Relaxed structures from a DFT study of one H2O molecule in organosilicate glass (SiCOH) with two methyl groups to three Si (modelled as Si27C18O45H54)

They can include metastable forms, forms that only their symmetry keeps from distorting, and reference structures, such as a clean host or a free molecule. Many lattices were held, and may come from another functional. Learned potentials proposed many of the starting structures, and made any amorphous part.

A cell of the film (18 C, 54 H, 45 O and 27 Si atoms), relaxed in r2SCAN+rVV10:
144
Lattice="12.0142 -0.9735 0.2358 -0.9962 12.2226 0.3549 0.2379 0.334 12.0871" pbc="T T T"
H 6.135 2.804 0.325
O 0.547 6.129 0.338
H 1.143 8.884 0.304
H 3.572 1.661 0.567
Si 2.033 5.532 0.566
H 7.814 2.511 0.81
O 4.154 8.764 0.943
Si 11.221 5.454 1.442
H 10.014 9.712 1.409
H 9.259 11.297 1.624
O 7.965 6.012 1.812
H -0.427 8.756 1.976
O 2.315 5.384 2.146
C 9.783 10.492 2.143
O 10.774 4.096 2.222
H 11.413 1.039 2.385
O 5.791 7.339 2.437
C -0.55 7.772 2.438
Si 4.657 8.49 2.442
H 10.725 10.902 2.517
H 9.689 1.361 2.565
Si 7.299 7 2.89
O 8.147 8.36 3.034
H 1.585 9.783 2.952
C 10.656 1.425 3.075
H 0.324 7.576 3.07
O 5.239 9.871 3.05
H 10.596 6.844 3.341
H 3.367 2.757 3.355
H 7.369 3.68 3.376
O 3.439 7.986 3.376
Si 11.028 3.166 3.538
Si 8.77 9.784 3.506
H 0.698 11.232 3.453
H 7.641 1.956 3.702
Si 2.08 4.845 3.66
C 1.498 10.543 3.733
H 2.438 11.106 3.749
O 0.56 4.297 3.786
H 5.778 0.307 3.897
H 4.351 4.105 3.949
H 10.62 0.771 3.951
C 3.379 3.606 4.046
O 7.536 10.762 3.953
H 1.081 2.012 4.096
C 7.392 2.919 4.162
O 7.283 6.195 4.283
Si 6.002 10.411 4.387
H 0.616 0.356 4.516
H 6.387 2.834 4.585
C 6.098 -0.359 4.704
O 2.235 6.096 4.698
H 2.264 0.913 4.837
C 1.215 1.219 4.83
O 10.078 3.656 4.761
O 9.693 9.528 4.819
Si 3.095 7.444 4.865
H 3.291 3.231 5.069
H 6.707 0.22 5.402
O -0.289 9.046 5.418
Si 1.175 9.755 5.369
Si 8.633 3.355 5.455
O 6.069 9.202 5.486
H 4.207 11.524 5.593
O 9.339 7.045 5.713
O 4.445 7.155 5.72
O 2.262 8.576 5.651
Si 7.948 6.23 5.76
Si 10.168 8.419 5.894
O 8.196 4.72 6.247
Si 0.633 1.702 6.503
O 8.732 2.165 6.545
Si 5.634 7.985 6.455
H 7.79 11.236 6.535
O 1.287 10.839 6.564
O 11.044 0.949 6.688
O 6.889 6.989 6.72
H 4.919 4.887 6.759
O 1.344 3.068 7.049
H 5.755 3.386 7.176
Si 9.56 1.014 7.347
H 1.21 6.189 7.272
O 9.964 9.028 7.371
O 0.974 0.496 7.547
H 4.024 3.557 7.505
C 4.981 4.088 7.503
C 7.736 11.605 7.564
H 2.862 5.761 7.721
O 5.181 8.517 7.911
H 6.686 11.634 7.873
H 3.999 0.281 8.052
C 1.821 5.722 8.052
Si 0.883 11.376 8.052
H 8.26 10.875 8.187
H 11.135 6.35 8.282
Si 1.223 4.013 8.377
O -0.021 10.253 8.813
O 9.664 1.421 8.919
Si 10.502 8.641 8.871
H 1.726 6.328 8.961
H 9.536 6.393 9.023
C 2.436 11.743 8.957
O 11.681 3.126 9.062
C 10.546 6.817 9.079
H 3.069 10.856 9.063
Si 5.437 4.695 9.188
O 5.369 6.312 9.338
Si 5.557 7.906 9.379
O 6.933 4.154 9.507
O 2.067 3.274 9.565
O 7.08 8.302 9.741
Si 10.44 2.482 9.881
O 9.49 9.376 9.91
H 2.22 12.144 9.95
H 10.98 6.51 10.036
O 9.427 3.692 10.245
O 4.459 4.09 10.341
O 4.557 8.595 10.445
H 1.489 9.117 10.629
H 7.144 11.311 10.561
Si 8.12 9.074 10.729
Si 3.062 3.443 10.836
Si 7.943 4.064 10.769
H 4.058 1.204 11.096
H 11.637 0.767 11.173
C 11.015 1.636 11.412
O 7.994 5.565 11.393
C 7.409 10.635 11.381
C 2.035 9.401 11.533
H 2.232 10.476 11.489
H 7.303 1.844 11.637
C 3.364 1.827 11.668
Si 3.601 8.47 11.747
H 2.433 1.268 11.811
O 2.374 4.437 11.927
H 10.16 1.294 12.004
H 11.601 2.324 12.032
C 7.365 2.86 12.043
O 3.346 6.886 12.016
O 8.503 8.078 11.964
H 6.51 10.441 11.975
H 8.136 11.154 12.012
O 10.341 6.199 12.426
Si 8.765 6.546 12.392

A cell of the film with one added H2O (18 C, 56 H, 46 O and 27 Si atoms), relaxed in r2SCAN+rVV10:
147
Lattice="12.579 0.0609 0.2249 0.062 11.8359 0.0011 0.2299 -0.0009 12.4264" pbc="T T T"
O 0.966 9.722 0.148
H 2.958 4.226 0.348
H 7.404 8.237 0.29
Si 2.501 9.232 0.348
O 8.2 11.213 0.296
C 6.534 8.888 0.432
O 11.947 0.103 0.454
Si 4.385 11.761 0.52
H 9.044 5.974 0.67
O 3.408 10.507 0.766
Si 2.196 1.984 1.011
O 3.656 1.28 1.1
H 11.584 3.005 1.099
H 1.369 4.279 1.141
H 5.819 8.371 1.081
C 2.355 3.803 1.156
H 6.004 6.12 1.15
C 10.867 9.418 1.181
Si 7.045 10.486 1.191
Si 12.328 10.513 1.16
H 10.67 6.233 1.309
O 5.783 11.516 1.288
H 5.529 4.427 1.362
H 2.16 7.019 1.394
H 9.887 4.659 1.508
C 9.713 5.739 1.505
H 9.985 9.962 1.523
H 4.375 5.72 1.713
C 2.596 7.978 1.694
C 5.427 5.436 1.779
H 11.036 8.569 1.852
H 3.627 7.802 2.014
H 2.834 4.048 2.108
O 1.225 1.444 2.184
H 9.027 1.847 2.503
O 0.242 10.828 2.457
H 2.044 8.341 2.57
O 7.651 10.273 2.682
O 8.502 7.802 3.045
Si 8.986 6.254 3.111
Si 0.448 0.425 3.157
O 7.696 5.309 3.457
Si 6.066 5.433 3.501
C 8.846 1.699 3.574
H 8.449 0.687 3.695
O 11.63 1.184 3.792
Si 8.213 9.226 3.789
H 8.077 2.416 3.881
H 2.835 5.372 3.868
H 10.55 10.002 3.886
H 1.089 5.421 4.203
O 5.452 4.17 4.316
O 10.07 6.087 4.327
O 5.673 6.796 4.323
O 1.373 0.165 4.462
Si 10.405 1.976 4.497
O 10.771 3.569 4.538
C 9.737 9.847 4.601
C 2.083 5.435 4.66
O 7.038 8.983 4.904
H 9.574 10.781 5.144
H 5.011 1.3 5.187
O 1.956 2.62 5.206
H 2.219 6.404 5.154
H 10.067 9.092 5.324
Si 10.34 4.89 5.383
Si 6.38 7.639 5.52
H 6.694 1.67 5.6
Si 1.599 1.135 5.735
C 5.652 1.842 5.889
Si 5.316 3.642 5.862
Si 2.289 4.076 5.881
O 10.31 1.487 6.059
O 7.552 6.754 6.206
O 9.008 4.577 6.256
O 3.824 4.023 6.429
O 11.557 5.305 6.374
H 7.391 11.059 6.443
O 0.248 1.127 6.605
H 0.298 7.805 6.64
O 5.28 8 6.638
O 2.785 0.584 6.677
H 11.873 9.304 6.658
O 6.4 4.434 6.783
H 5.508 1.411 6.883
Si 7.745 5.323 6.977
O 1.246 4.269 7.131
Si 11.353 1.617 7.291
O 4.058 10.202 7.264
H 8.766 10.35 7.305
H 8.437 0.263 7.359
C 12.221 8.567 7.39
C 7.996 11.128 7.352
Si 12.235 4.556 7.669
O 11.445 3.132 7.847
H 11.351 8.011 7.753
Si 2.932 11.239 7.777
Si 4.846 8.93 7.878
O 1.508 10.501 7.87
O 10.84 0.597 8.431
Si 0.507 9.402 8.512
O 6.127 9.467 8.714
C 8.044 5.593 8.767
Si 6.943 10.881 8.823
H 4.201 2.911 8.867
H 8.788 6.377 8.945
O 3.887 8.083 8.852
O 5.852 0.299 8.981
C 12.038 5.501 9.224
H 12.613 6.429 9.228
O 3.32 11.821 9.234
H 8.383 4.674 9.257
H 7.114 5.911 9.253
H 2.462 5.467 9.448
H 10.99 5.748 9.418
O 1.335 8.412 9.498
O 11.969 10.277 9.622
Si 11.419 11.79 9.824
Si 4.56 0.718 9.887
C 4.329 2.539 9.89
Si 2.776 7.842 10.011
H 7.997 2.061 10.066
H 12.398 4.886 10.055
H 10.443 8.989 10.105
O 9.7 8.373 10.202
H 8.92 8.949 10.227
O 7.822 10.773 10.198
H 5.177 3.068 10.336
O 12.509 0.926 10.421
H 3.421 2.797 10.446
C 2.679 6.039 10.355
H 3.641 5.691 10.747
O 10.184 11.696 10.847
C 7.957 1.687 11.095
H 1.907 5.812 11.098
Si 8.611 11.783 11.217
O 3.241 8.654 11.342
O 4.828 0.102 11.364
H 6.926 1.769 11.45
H 8.57 2.344 11.721
H 12.096 3.744 11.94
H 6.289 9.039 11.882
Si 12.714 1.343 11.985
O 1.728 1.544 12.017
H 10.686 2.71 12.193
C 11.743 2.84 12.443
H 10.878 9.026 12.607

A cell of the film with one added H2O (18 C, 56 H, 46 O and 27 Si atoms), relaxed in r2SCAN+rVV10:
147
Lattice="12.579 0.0609 0.2249 0.062 11.8359 0.0011 0.2299 -0.0009 12.4264" pbc="T T T"
H 7.472 8.28 0.216
O 0.958 9.494 0.275
O 8.155 11.294 0.289
H 2.928 4.274 0.416
C 6.581 8.902 0.356
Si 2.548 9.176 0.37
O 12.168 11.832 0.376
Si 4.359 11.772 0.497
H 9.053 5.888 0.705
O 3.319 10.564 0.705
Si 2.197 2.008 1.009
H 5.876 8.349 0.984
O 3.659 1.305 1.081
H 6.027 6.12 1.142
C 10.814 9.453 1.135
H 11.628 2.907 1.215
C 2.346 3.82 1.223
H 1.356 4.288 1.242
Si 12.355 10.434 1.167
Si 7.03 10.498 1.158
H 10.675 6.224 1.332
O 5.728 11.47 1.294
H 5.619 4.408 1.352
H 9.956 10.06 1.431
C 9.736 5.704 1.542
H 2.407 6.981 1.453
H 9.946 4.631 1.576
H 4.405 5.654 1.671
C 2.857 7.95 1.698
C 5.464 5.414 1.76
H 10.882 8.587 1.799
H 3.925 7.795 1.871
O 1.226 1.411 2.159
H 2.841 4.038 2.173
H 9.013 1.893 2.513
O 0.209 10.809 2.469
H 2.433 8.295 2.649
O 7.643 10.258 2.643
O 8.51 7.79 3.033
Si 0.428 0.418 3.136
Si 8.989 6.242 3.132
O 7.696 5.303 3.475
Si 6.065 5.435 3.494
C 8.838 1.708 3.58
H 8.448 0.69 3.67
O 11.628 1.203 3.777
Si 8.215 9.225 3.757
H 10.535 10.051 3.828
H 8.066 2.41 3.912
H 2.811 5.428 3.891
H 1.052 5.34 4.119
O 5.436 4.182 4.313
O 5.671 6.805 4.304
O 10.057 6.082 4.362
O 1.352 0.146 4.451
Si 10.397 1.97 4.507
O 10.76 3.562 4.583
C 2.012 5.427 4.638
C 9.739 9.863 4.554
H 1.946 10.017 4.697
O 7.046 8.985 4.881
O 2.297 9.14 4.919
H 2.038 6.407 5.129
H 9.563 10.782 5.118
H 4.994 1.318 5.172
O 1.946 2.604 5.182
H 10.104 9.103 5.255
Si 10.311 4.882 5.419
H 3.12 9.322 5.395
Si 6.371 7.652 5.5
H 6.668 1.692 5.61
Si 1.586 1.128 5.726
C 5.622 1.858 5.886
Si 5.278 3.657 5.856
Si 2.248 4.073 5.855
O 10.305 1.443 6.055
O 7.527 6.762 6.209
O 8.96 4.564 6.263
O 3.783 4.038 6.406
O 11.501 5.302 6.439
H 7.369 11.056 6.421
O 0.241 1.119 6.597
H 0.249 7.978 6.578
O 5.265 8.041 6.606
O 2.774 0.559 6.653
O 6.35 4.453 6.793
H 11.704 9.395 6.806
H 5.469 1.421 6.875
Si 7.703 5.327 6.973
O 1.21 4.227 7.114
H 8.418 0.272 7.319
Si 11.34 1.577 7.297
O 4.043 10.203 7.275
H 8.762 10.364 7.266
C 7.985 11.133 7.322
C 12.161 8.627 7.441
Si 12.21 4.513 7.691
H 11.363 7.977 7.813
Si 2.916 11.246 7.792
O 11.41 3.093 7.853
Si 4.852 8.935 7.883
O 1.498 10.514 7.906
O 10.844 0.544 8.43
Si 0.492 9.418 8.559
O 6.136 9.474 8.707
H 4.204 2.93 8.849
C 8.016 5.609 8.762
O 3.907 8.069 8.85
Si 6.955 10.891 8.812
H 8.822 6.336 8.905
O 5.848 0.302 8.951
O 3.259 0.021 9.228
H 7.118 6.011 9.244
H 8.292 4.681 9.274
C 12.055 5.414 9.28
H 12.564 6.381 9.272
H 2.487 5.451 9.452
H 11.003 5.57 9.538
O 1.346 8.391 9.488
O 12.018 10.306 9.719
Si 4.577 0.74 9.871
C 4.359 2.563 9.87
Si 11.425 11.801 9.856
H 7.958 2.07 9.998
Si 2.787 7.832 10.006
H 12.508 4.805 10.07
O 7.835 10.821 10.177
H 5.223 3.088 10.288
O 12.489 1.002 10.41
H 3.47 2.831 10.45
C 2.699 6.03 10.357
H 3.662 5.689 10.753
O 10.19 11.754 10.884
C 7.956 1.738 11.042
H 1.927 5.802 11.1
Si 8.604 11.83 11.199
O 3.255 8.651 11.33
O 4.848 0.129 11.35
H 6.938 1.84 11.431
H 8.596 2.417 11.614
H 6.349 9.058 11.801
Si 12.736 1.333 11.987
O 1.736 1.628 11.995
H 11.86 3.656 12.034
H 10.621 2.465 12.458
H 10.865 9.095 12.541
C 11.678 2.723 12.575

A cell of the film with one added H2O (18 C, 56 H, 46 O and 27 Si atoms), relaxed in r2SCAN+rVV10:
147
Lattice="12.579 0.0609 0.2249 0.062 11.8359 0.0011 0.2299 -0.0009 12.4264" pbc="T T T"
H 7.426 8.254 0.247
O 0.934 9.525 0.252
O 8.149 11.27 0.284
C 6.543 8.894 0.361
Si 2.517 9.187 0.368
O 12.151 11.864 0.369
H 2.907 4.287 0.468
Si 4.33 11.759 0.48
H 9.232 6.017 0.714
O 3.299 10.556 0.756
O 3.65 1.314 1.03
Si 2.184 2.01 1.001
H 5.816 8.361 0.982
H 6.058 6.106 1.141
C 10.771 9.473 1.05
Si 12.311 10.446 1.132
Si 7.005 10.493 1.147
H 11.613 2.927 1.268
C 2.34 3.813 1.275
H 1.355 4.289 1.333
O 5.716 11.485 1.258
H 5.641 4.395 1.353
H 2.416 6.944 1.37
H 9.913 10.067 1.369
H 10.825 6.264 1.455
H 10.02 4.693 1.588
C 9.855 5.774 1.581
H 4.445 5.65 1.705
C 2.793 7.926 1.677
H 10.856 8.584 1.678
C 5.505 5.401 1.768
H 3.849 7.827 1.942
O 1.23 1.355 2.13
H 2.86 3.998 2.218
H 9.006 1.962 2.505
O 0.131 10.789 2.461
H 2.245 8.203 2.584
O 7.591 10.258 2.645
Si 0.408 0.397 3.122
Si 9.046 6.283 3.147
O 8.549 7.825 3.064
O 7.765 5.321 3.463
Si 6.13 5.421 3.494
H 8.444 0.744 3.648
C 8.837 1.761 3.57
O 11.62 1.224 3.738
O 12.418 7.896 3.658
H 12.398 8.851 3.817
Si 8.194 9.256 3.767
H 10.453 10.215 3.781
H 8.07 2.46 3.917
H 2.869 5.423 3.887
H 1.112 5.355 4.118
H 11.685 7.517 4.166
O 5.528 4.156 4.314
O 5.716 6.784 4.304
O 1.317 0.127 4.434
O 10.103 6.133 4.403
Si 10.408 2 4.485
C 9.701 9.971 4.537
O 10.784 3.593 4.562
C 2.073 5.407 4.637
O 7.048 8.982 4.903
H 9.487 10.875 5.112
H 5.07 1.287 5.18
O 1.969 2.578 5.162
H 2.108 6.371 5.158
H 10.13 9.236 5.228
Si 10.356 4.897 5.43
Si 6.395 7.631 5.512
H 6.741 1.662 5.638
Si 1.592 1.099 5.698
Si 2.297 4.038 5.838
C 5.691 1.833 5.898
Si 5.343 3.629 5.855
O 10.326 1.469 6.033
O 7.571 6.752 6.205
O 9.012 4.571 6.277
O 3.836 3.994 6.381
O 11.564 5.314 6.43
H 7.375 11.064 6.428
O 2.787 0.528 6.615
O 0.26 1.113 6.598
O 5.29 7.969 6.63
O 6.399 4.437 6.802
H 5.521 1.403 6.888
H 12.649 7.972 6.865
H 11.578 9.382 6.893
Si 7.744 5.324 6.982
O 1.263 4.209 7.1
O 4.075 10.172 7.237
H 8.417 0.268 7.35
Si 11.359 1.589 7.278
H 8.759 10.361 7.281
C 7.983 11.13 7.336
C 12.053 8.617 7.519
Si 12.268 4.51 7.68
Si 2.922 11.19 7.725
O 11.442 3.106 7.829
O 1.509 10.428 7.788
Si 4.856 8.905 7.867
H 11.259 8.01 7.965
O 10.841 0.569 8.414
Si 0.487 9.426 8.557
O 6.14 9.441 8.698
H 4.151 2.874 8.83
C 8.055 5.612 8.771
O 3.893 8.069 8.845
Si 6.936 10.868 8.811
O 5.811 0.265 8.942
H 8.858 6.342 8.912
O 3.276 11.787 9.186
H 8.335 4.686 9.284
C 12.112 5.405 9.271
H 7.155 6.012 9.251
H 12.624 6.369 9.276
H 2.498 5.455 9.504
H 11.058 5.564 9.521
O 1.338 8.401 9.488
O 12.081 10.383 9.721
Si 4.518 0.68 9.846
C 4.292 2.502 9.852
Si 11.417 11.848 9.851
H 7.931 2.061 10.01
Si 2.783 7.851 10.012
H 12.553 4.788 10.061
O 7.809 10.805 10.181
H 5.15 3.025 10.285
O 12.43 1.09 10.422
H 3.395 2.765 10.422
C 2.696 6.055 10.398
H 3.657 5.727 10.812
O 10.169 11.744 10.857
C 7.925 1.718 11.051
H 1.917 5.84 11.137
Si 8.586 11.814 11.194
O 4.78 0.057 11.321
O 3.247 8.691 11.325
H 6.903 1.805 11.432
H 8.554 2.397 11.636
H 6.334 9.044 11.795
Si 12.7 1.383 12.002
O 1.701 1.683 11.984
H 11.836 3.705 12.102
H 10.823 9.162 12.441
H 10.592 2.515 12.515
C 11.652 2.763 12.628

A cell of the film with one added H2O (18 C, 56 H, 46 O and 27 Si atoms), relaxed in r2SCAN+rVV10:
147
Lattice="12.579 0.0609 0.2249 0.062 11.8359 0.0011 0.2299 -0.0009 12.4264" pbc="T T T"
H 7.524 8.265 0.179
C 11.431 2.696 0.255
C 6.621 8.879 0.261
O 0.905 9.368 0.334
O 8.093 11.333 0.277
O 12.299 11.802 0.294
Si 2.529 9.169 0.405
H 2.979 4.306 0.47
Si 4.316 11.775 0.458
O 3.186 10.634 0.612
H 8.946 5.771 0.742
H 5.873 8.307 0.818
Si 2.214 2.051 1.012
O 3.67 1.327 1.051
C 10.749 9.561 1.097
Si 6.995 10.466 1.119
H 6.091 6.141 1.179
Si 12.349 10.441 1.154
H 11.635 2.852 1.32
C 2.392 3.852 1.275
H 1.415 4.347 1.303
H 5.596 4.448 1.338
H 10.597 6.144 1.264
O 5.646 11.371 1.275
H 9.941 10.213 1.433
H 9.893 4.561 1.617
C 9.673 5.631 1.55
H 4.436 5.743 1.662
H 2.485 7.086 1.696
H 10.759 8.655 1.709
C 5.481 5.449 1.768
C 2.911 8.085 1.838
H 3.982 7.985 2.032
O 1.24 1.411 2.137
H 2.904 4.039 2.223
O 0.204 10.824 2.445
H 9.018 1.893 2.513
O 7.594 10.208 2.607
H 2.456 8.517 2.736
O 8.487 7.753 3.027
Si 0.447 0.423 3.128
Si 8.972 6.205 3.142
O 7.68 5.275 3.53
Si 6.052 5.416 3.513
C 8.848 1.708 3.58
H 8.457 0.692 3.674
Si 8.179 9.193 3.734
O 11.64 1.208 3.761
H 10.499 10.033 3.796
H 8.08 2.412 3.915
H 2.824 5.424 3.922
H 1.066 5.384 4.179
O 5.397 4.151 4.294
O 5.645 6.77 4.344
O 1.361 0.151 4.437
O 10.053 6.068 4.367
Si 10.411 1.964 4.504
C 9.702 9.853 4.521
O 10.777 3.554 4.597
C 2.038 5.428 4.681
O 7.025 8.954 4.875
H 9.52 10.78 5.07
H 4.977 1.278 5.16
O 1.909 2.598 5.201
H 2.105 6.386 5.208
H 10.066 9.106 5.236
Si 10.323 4.875 5.428
Si 6.368 7.624 5.522
H 6.663 1.652 5.552
Si 1.576 1.105 5.724
Si 5.279 3.617 5.839
C 5.624 1.82 5.857
Si 2.253 4.05 5.878
O 10.314 1.422 6.048
O 7.541 6.739 6.211
O 8.984 4.548 6.285
O 3.791 3.99 6.417
O 11.52 5.302 6.444
H 7.364 11.053 6.395
O 0.237 1.065 6.612
O 2.769 0.559 6.657
O 5.289 7.994 6.659
H 5.497 1.383 6.849
O 6.364 4.416 6.757
H 11.654 9.379 6.898
Si 7.707 5.3 6.969
H 12.657 7.926 6.962
O 1.224 4.231 7.141
O 4.122 10.235 7.226
H 8.782 10.409 7.237
H 8.396 0.31 7.264
Si 11.341 1.556 7.296
C 7.987 11.16 7.288
C 12.077 8.625 7.572
Si 12.218 4.499 7.694
O 11.423 3.079 7.834
Si 2.952 11.214 7.754
Si 4.879 8.963 7.878
O 1.566 10.405 7.852
H 11.244 8.072 8.017
O 10.827 0.551 8.45
Si 0.516 9.428 8.609
O 6.172 9.487 8.701
H 4.155 2.903 8.8
C 7.984 5.568 8.767
Si 6.974 10.914 8.789
O 5.855 0.314 8.933
H 8.781 6.301 8.929
O 3.893 8.184 8.878
H 7.075 5.958 9.238
O 3.324 11.808 9.212
H 8.262 4.639 9.275
C 12.06 5.392 9.291
H 2.546 5.476 9.289
H 12.581 6.353 9.261
H 11.01 5.558 9.551
O 1.333 8.382 9.559
Si 4.567 0.73 9.841
C 4.318 2.548 9.824
O 12.118 10.399 9.768
Si 11.437 11.86 9.887
H 8.018 2.085 9.95
Si 2.8 7.814 10.02
H 12.516 4.781 10.078
O 7.869 10.854 10.145
H 5.179 3.087 10.232
C 2.798 5.989 10.223
O 12.454 1.123 10.415
H 3.429 2.81 10.406
H 3.806 5.666 10.509
O 10.207 11.757 10.922
C 7.987 1.771 11
H 2.102 5.671 11.003
Si 8.608 11.858 11.191
O 4.854 0.133 11.324
H 6.961 1.888 11.359
H 12.467 6.809 11.422
O 3.233 8.547 11.408
H 8.621 2.454 11.575
H 6.465 9.053 11.678
Si 12.758 1.383 11.998
O 1.745 1.734 11.983
H 11.799 3.655 12.174
H 0.374 7.69 12.306
O 12.693 6.827 12.362
H 10.76 9.27 12.489
H 10.611 2.404 12.58

A cell of the film with one added H2O (18 C, 56 H, 46 O and 27 Si atoms), relaxed in r2SCAN+rVV10:
147
Lattice="12.579 0.0609 0.2249 0.062 11.8359 0.0011 0.2299 -0.0009 12.4264" pbc="T T T"
O 0.965 9.676 0.139
C 11.46 2.847 0.206
H 7.413 8.22 0.325
Si 2.507 9.205 0.34
O 8.191 11.225 0.285
O 11.965 0.086 0.414
H 3.016 4.232 0.374
C 6.541 8.874 0.437
Si 4.348 11.731 0.513
H 9.096 6.075 0.677
O 3.38 10.484 0.825
Si 2.197 2.007 1.006
O 3.642 1.27 1.073
H 1.403 4.308 1.118
H 5.992 6.01 1.127
H 5.821 8.365 1.087
Si 12.346 10.506 1.136
C 2.383 3.82 1.164
C 10.863 9.438 1.158
Si 7.036 10.488 1.172
O 5.766 11.51 1.249
H 11.622 3.001 1.279
H 10.735 6.312 1.305
H 2.17 6.96 1.318
H 5.527 4.33 1.428
H 9.943 4.74 1.475
C 9.777 5.821 1.497
H 9.981 9.999 1.473
C 2.612 7.908 1.643
C 5.444 5.354 1.811
H 4.392 5.637 1.764
H 11.002 8.591 1.835
H 3.648 7.719 1.938
H 2.832 4.059 2.131
O 1.229 1.463 2.181
O 0.272 10.828 2.427
H 9.037 1.94 2.513
H 2.076 8.245 2.538
O 7.636 10.288 2.67
Si 0.469 0.419 3.14
Si 9.052 6.297 3.118
O 8.57 7.845 3.09
O 7.764 5.34 3.423
Si 6.134 5.439 3.506
C 8.867 1.75 3.579
H 8.46 0.739 3.666
O 11.64 1.155 3.772
Si 8.229 9.279 3.794
H 10.517 10.182 3.846
H 8.111 2.463 3.925
H 2.93 5.393 3.906
H 1.17 5.314 4.136
O 10.142 6.079 4.322
O 5.733 6.835 4.268
O 1.401 0.161 4.438
O 5.582 4.215 4.42
Si 10.441 1.971 4.492
O 10.857 3.554 4.547
C 9.741 9.955 4.583
C 2.132 5.397 4.653
O 7.062 9.02 4.919
O 2.099 2.58 5.223
H 2.166 6.371 5.154
H 9.548 10.857 5.169
H 5.111 1.367 5.284
H 10.142 9.192 5.26
Si 10.39 4.873 5.373
Si 6.429 7.646 5.491
Si 1.658 1.107 5.723
H 6.784 1.735 5.738
Si 2.356 4.055 5.888
O 10.342 1.465 6.047
C 5.735 1.906 6.004
Si 5.392 3.702 5.96
O 7.63 6.755 6.122
O 9.02 4.535 6.184
O 11.562 5.298 6.418
H 7.366 11.118 6.448
O 3.881 4.074 6.477
O 0.298 1.155 6.574
O 5.344 7.911 6.648
O 2.806 0.489 6.67
O 6.447 4.509 6.926
Si 7.835 5.361 6.946
H 5.568 1.469 6.991
H 12.461 7.886 6.98
H 11.439 9.329 7.022
O 1.272 4.219 7.104
O 4.035 10.07 7.192
Si 11.392 1.589 7.276
H 8.737 10.405 7.312
H 8.389 0.31 7.405
C 7.956 11.171 7.368
C 11.934 8.576 7.646
Si 12.271 4.511 7.675
O 1.456 10.356 7.708
Si 2.891 11.085 7.709
O 11.455 3.102 7.844
Si 4.859 8.852 7.863
H 11.155 8.014 8.171
O 10.901 0.545 8.4
H 9.229 6.398 8.627
Si 0.47 9.4 8.581
C 8.347 5.749 8.667
O 6.119 9.442 8.692
H 4.144 2.775 8.799
Si 6.892 10.877 8.825
O 3.918 7.998 8.85
O 5.741 0.251 8.962
H 8.621 4.848 9.226
H 7.572 6.286 9.223
O 3.234 11.576 9.213
C 12.144 5.399 9.273
H 12.657 6.362 9.276
O 1.367 8.393 9.486
H 2.516 5.427 9.564
H 11.101 5.552 9.565
C 4.031 2.378 9.814
O 12.14 10.403 9.777
Si 4.416 0.586 9.856
H 5.731 4.945 9.887
Si 11.433 11.85 9.859
H 12.614 4.769 10.036
Si 2.802 7.828 10.023
H 7.97 2.078 10.062
H 2.992 2.535 10.117
O 7.756 10.81 10.201
O 12.403 1.12 10.455
H 4.668 2.961 10.486
C 2.679 6.047 10.452
O 5.926 5.005 10.834
O 10.145 11.734 10.811
H 3.611 5.722 10.927
H 6.7 4.439 10.958
C 7.905 1.704 11.091
H 1.856 5.863 11.151
Si 8.577 11.795 11.2
O 4.728 0.023 11.344
O 3.274 8.693 11.319
H 6.86 1.764 11.415
H 8.498 2.36 11.737
H 6.314 8.997 11.876
Si 12.672 1.407 12.035
O 1.693 1.603 12.02
H 11.944 3.774 12.111
H 10.623 2.658 12.479
H 10.899 9.051 12.577
